Relaxed point defects in SrFeO3 (Pm-3m)

Each is one defect in a periodic cell, named by the atoms that it adds and removes. Nearby atoms may have rearranged, and its site needn't be the most stable one. Unless it was free, the lattice is the bulk crystal's, which may come from another functional.

One O vacancy (Fe12O35Sr12, net moment 50 μB), relaxed in r2SCAN+U:
59
Lattice="3.8499 7.6997 3.8499 3.8499 3.8499 -7.6997 -7.6997 3.8499 3.8499" pbc="T T T"
O 2.082 3.929 -5.774
Fe 1.822 5.775 -5.775
O 5.618 7.621 -5.776
O 2.075 5.777 -3.923
Sr 0 7.7 -3.85
Sr 3.862 7.769 -3.779
O 1.947 9.624 -3.84
O 5.775 9.625 -3.85
O -0.002 5.834 -1.979
O 1.925 3.85 -1.925
Fe -1.939 5.784 -1.935
Fe 1.945 5.786 -1.933
O 1.961 7.709 -1.93
O -2.074 7.777 -1.928
Fe -1.822 9.624 -1.925
O 0.048 9.617 -1.938
Fe 1.962 9.637 -1.923
Fe 5.802 9.633 -1.92
O 3.864 9.687 -1.917
O 1.925 11.55 -1.925
Sr -0.005 3.923 -0.079
O -2.053 9.621 -0.075
O -5.751 5.775 -0.012
O -1.925 5.775 0
O 1.901 5.775 0.012
Sr 0.012 7.7 0.012
Sr 3.85 7.7 0
O 1.922 9.628 -0.026
Sr 0.007 11.545 0.019
Sr 3.845 11.544 0.008
O 1.903 13.475 -0.01
O -1.797 1.928 0.075
Sr -3.845 7.626 0.079
O -1.776 3.773 1.928
Fe -5.795 5.763 1.933
Fe -1.911 5.766 1.935
O -0.009 5.821 1.926
Fe 1.898 5.767 1.92
O -1.938 7.722 1.929
O 1.934 7.722 1.925
Fe -1.937 9.624 1.93
O 0 9.625 1.925
Fe 1.937 9.625 1.92
O 3.846 9.631 1.882
O -1.934 11.528 1.925
O 1.938 11.528 1.921
O 0.009 13.428 1.924
O -3.848 5.716 1.979
O -3.846 9.618 1.968
Sr -3.845 7.705 3.841
Sr -0.007 7.704 3.831
Sr -0.012 11.55 3.838
O -5.925 5.772 3.923
O -1.922 9.621 3.876
O -3.864 9.562 5.767
Fe -1.962 9.613 5.772
O -0.048 9.632 5.788
O -1.961 11.54 5.78
Sr -3.862 11.481 7.629
